Relaxed structures: Mo(110) on SrO(110) (rock salt structure)

The metal film is strained to fit the substrate, and the learned potential PET-MAD placed it. DFT then relaxed the substrate's upper half and the film's two nearest planes, with the rest of the film rigid.

The substrate's slab alone (15 O and 15 Sr atoms), relaxed in r2SCAN+rVV10:
30
Lattice="3.6347 5.1403 0 -7.2695 5.1403 0 0 0 27.2619" pbc="T T F"
Sr -3.636 5.14 5.5
Sr -0.001 5.14 5.5
Sr 3.634 5.14 5.5
O -0.001 2.57 5.587
O -3.635 7.71 5.587
O 0 7.71 5.587
O -5.453 5.14 7.137
O -1.818 5.14 7.137
O 1.816 5.14 7.137
Sr -1.818 2.57 7.178
Sr 1.817 2.57 7.178
Sr -1.818 7.71 7.178
Sr 0 0 9.046
O -3.635 2.57 9.046
O 0 2.57 9.046
Sr -3.635 5.14 9.046
Sr 0 5.14 9.046
O -3.635 7.71 9.046
Sr -1.818 2.571 10.914
Sr 1.817 2.571 10.914
Sr -1.818 7.712 10.914
O -5.453 5.141 10.954
O -1.818 5.142 10.954
O 1.817 5.141 10.954
O -3.635 2.572 12.504
O -0.001 2.572 12.504
O -3.635 7.713 12.504
Sr -0.001 0.003 12.591
Sr -3.636 5.143 12.591
Sr -0.001 5.143 12.591

The strained film alone (32 Mo atoms), relaxed in r2SCAN+rVV10:
32
Lattice="3.6347 5.1403 0 -7.2695 5.1403 0 0 0 27.2619" pbc="T T F"
Mo -2.26 3.369 14.784
Mo 0.467 3.369 14.784
Mo -5.894 5.939 14.784
Mo -3.168 5.939 14.784
Mo -0.442 5.939 14.784
Mo 2.284 5.939 14.784
Mo -4.077 8.509 14.784
Mo -1.351 8.509 14.784
Mo -0.444 2.083 16.919
Mo -4.078 4.653 16.919
Mo -1.352 4.653 16.919
Mo 1.374 4.653 16.919
Mo -4.987 7.223 16.919
Mo -2.261 7.223 16.919
Mo 0.465 7.223 16.919
Mo -3.17 9.793 16.919
Mo -2.26 3.369 19.149
Mo 0.466 3.369 19.149
Mo -5.894 5.939 19.149
Mo -3.168 5.939 19.149
Mo -0.442 5.939 19.149
Mo 2.284 5.939 19.149
Mo -4.077 8.509 19.149
Mo -1.351 8.509 19.149
Mo -0.442 2.083 21.372
Mo -4.077 4.654 21.372
Mo -1.351 4.654 21.372
Mo 1.375 4.654 21.372
Mo -4.986 7.224 21.372
Mo -2.26 7.224 21.372
Mo 0.467 7.224 21.372
Mo -3.168 9.794 21.372
